Relaxed structures: Pm-3m HfRu(100) on Ccce AuSn4(010)

4 cells of HfRu(100) on 1 of AuSn4(010), with [001] along [001]; the film is strained by +1.5% and +1.2% in the plane and −0.4% along its normal. The learned potential PET-MAD placed the film on the substrate, for up to three pairs of terminations. DFT then relaxed up to 6 Å on each side of the interface, with the rest of the substrate held and the rest of the film rigid, and the same atoms of each slab alone.

The interface (4 Au, 16 Hf, 16 Ru and 16 Sn atoms), relaxed in r2SCAN+rVV10:
52
Lattice="6.5157 0 0 0 6.5326 0 0 0 35.84" pbc="T T F"
Au 6.513 6.525 6.763
Sn 4.656 1.823 7.149
Sn 1.854 4.697 7.144
Sn 1.807 1.851 7.204
Sn 4.698 4.671 7.208
Sn 1.076 1.083 10.009
Sn 4.334 2.194 10.04
Sn 2.18 4.349 10.041
Sn 5.443 5.458 10.01
Au 3.258 0 11.563
Au 0 3.266 11.563
Sn 1.099 5.543 13.054
Sn 5.441 1.094 13.232
Sn 4.297 4.397 13.197
Sn 2.355 2.081 13.274
Sn 0.188 3.415 14.985
Au 4.896 5.072 15.913
Sn 2.199 1.365 16.29
Sn 5.315 1.269 16.378
Sn 2.239 4.778 16.413
Ru 0.522 3.029 17.845
Ru 3.754 3.003 17.937
Ru 0.526 6.341 17.928
Ru 3.733 6.348 18.064
Hf 5.398 4.672 19.374
Hf 2.104 1.442 19.459
Hf 5.386 1.43 19.478
Hf 2.12 4.68 19.48
Ru 0.486 3.061 21.089
Ru 3.753 3.062 21.096
Ru 0.486 6.316 21.094
Ru 3.748 6.322 21.108
Hf 5.373 4.693 22.641
Hf 2.118 1.422 22.664
Hf 5.372 1.421 22.667
Hf 2.119 4.693 22.668
Ru 0.487 3.058 24.276
Ru 3.745 3.058 24.276
Ru 0.487 6.324 24.276
Ru 3.745 6.324 24.276
Hf 2.119 1.425 25.862
Hf 5.377 1.425 25.862
Hf 2.119 4.691 25.862
Hf 5.377 4.691 25.862
Ru 0.488 3.056 27.544
Ru 3.746 3.056 27.544
Ru 0.488 6.322 27.544
Ru 3.746 6.322 27.544
Hf 2.119 1.428 29.041
Hf 5.377 1.428 29.041
Hf 2.119 4.694 29.041
Hf 5.377 4.694 29.041

The strained slab of Pm-3m HfRu(100) alone (16 Hf and 16 Ru atoms), relaxed in r2SCAN+rVV10:
32
Lattice="6.5157 0 0 0 6.5326 0 0 0 25.6" pbc="T T F"
Ru 0.471 3.054 7.392
Ru 3.729 3.054 7.392
Ru 0.471 6.32 7.392
Ru 3.729 6.32 7.392
Hf 2.1 1.421 8.691
Hf 5.358 1.421 8.691
Hf 2.1 4.687 8.691
Hf 5.358 4.687 8.691
Ru 0.471 3.054 10.386
Ru 3.729 3.054 10.386
Ru 0.471 6.321 10.386
Ru 3.729 6.321 10.386
Hf 2.1 1.422 11.911
Hf 5.357 1.422 11.911
Hf 2.099 4.688 11.911
Hf 5.357 4.688 11.911
Ru 0.47 3.055 13.541
Ru 3.728 3.055 13.541
Ru 0.47 6.321 13.541
Ru 3.728 6.321 13.541
Hf 2.102 1.422 15.127
Hf 5.36 1.422 15.127
Hf 2.102 4.689 15.127
Hf 5.36 4.689 15.127
Ru 0.471 3.053 16.809
Ru 3.729 3.053 16.809
Ru 0.471 6.319 16.809
Ru 3.729 6.319 16.809
Hf 2.103 1.425 18.306
Hf 5.36 1.425 18.306
Hf 2.103 4.692 18.306
Hf 5.36 4.692 18.306

The interface (4 Au, 16 Hf, 16 Ru and 16 Sn atoms), relaxed in r2SCAN+rVV10:
52
Lattice="6.5157 0 0 0 6.5326 0 0 0 35.84" pbc="T T F"
Au 6.513 6.525 6.534
Sn 4.656 1.823 6.92
Sn 1.854 4.697 6.915
Sn 1.807 1.851 6.976
Sn 4.698 4.671 6.98
Sn 1.076 1.083 9.78
Sn 4.334 2.194 9.811
Sn 2.18 4.349 9.812
Sn 5.443 5.458 9.782
Au 3.258 0 11.335
Au 0 3.266 11.335
Sn 5.479 1.104 12.872
Sn 2.22 2.141 12.893
Sn 4.296 4.383 12.884
Sn 1.036 5.423 12.88
Sn 2.134 0.847 15.571
Sn 4.394 5.631 15.578
Sn 5.737 2.043 15.655
Sn 0.79 4.434 15.653
Au 3.263 3.235 16.728
Hf 4.71 1.359 18.303
Hf 1.352 1.742 18.27
Hf 5.175 4.715 18.269
Hf 1.815 5.098 18.308
Ru 3.263 3.228 19.846
Ru 0.006 3.229 19.931
Ru 0.005 6.495 19.879
Ru 3.264 6.495 19.942
Hf 1.628 1.61 21.531
Hf 4.879 1.588 21.537
Hf 4.9 4.846 21.531
Hf 1.648 4.868 21.538
Ru 0.006 3.227 23.099
Ru 3.264 3.227 23.082
Ru 0.006 6.494 23.094
Ru 3.264 6.494 23.101
Hf 1.634 1.595 24.741
Hf 4.892 1.595 24.741
Hf 1.634 4.861 24.741
Hf 4.892 4.861 24.741
Ru 0.007 3.226 26.268
Ru 3.265 3.226 26.268
Ru 0.007 6.492 26.268
Ru 3.265 6.492 26.268
Hf 1.636 1.591 27.981
Hf 4.893 1.591 27.981
Hf 1.636 4.857 27.981
Hf 4.893 4.857 27.981
Ru 0.005 3.224 29.256
Ru 3.263 3.224 29.256
Ru 0.005 6.49 29.256
Ru 3.263 6.49 29.256

The strained slab of Pm-3m HfRu(100) alone (16 Hf and 16 Ru atoms), relaxed in r2SCAN+rVV10:
32
Lattice="6.5157 0 0 0 6.5326 0 0 0 24" pbc="T T F"
Hf 1.629 1.58 6.641
Hf 4.887 1.589 6.64
Hf 1.624 4.846 6.64
Hf 4.883 4.855 6.639
Ru 3.257 3.218 8.094
Ru 6.515 3.216 8.104
Ru 3.256 6.484 8.103
Ru 6.514 6.482 8.094
Hf 1.629 1.582 9.789
Hf 4.887 1.585 9.788
Hf 1.627 4.848 9.789
Hf 4.885 4.851 9.788
Ru 3.257 3.217 11.334
Ru 6.515 3.217 11.337
Ru 3.257 6.483 11.337
Ru 6.515 6.483 11.334
Hf 1.628 1.584 12.979
Hf 4.886 1.584 12.979
Hf 1.628 4.851 12.979
Hf 4.886 4.851 12.979
Ru 0 3.215 14.507
Ru 3.258 3.215 14.507
Ru 0 6.482 14.507
Ru 3.258 6.482 14.507
Hf 1.629 1.581 16.219
Hf 4.887 1.581 16.219
Hf 1.629 4.847 16.219
Hf 4.887 4.847 16.219
Ru 3.257 3.213 17.494
Ru 6.514 3.213 17.494
Ru 3.257 6.479 17.494
Ru 6.514 6.479 17.494
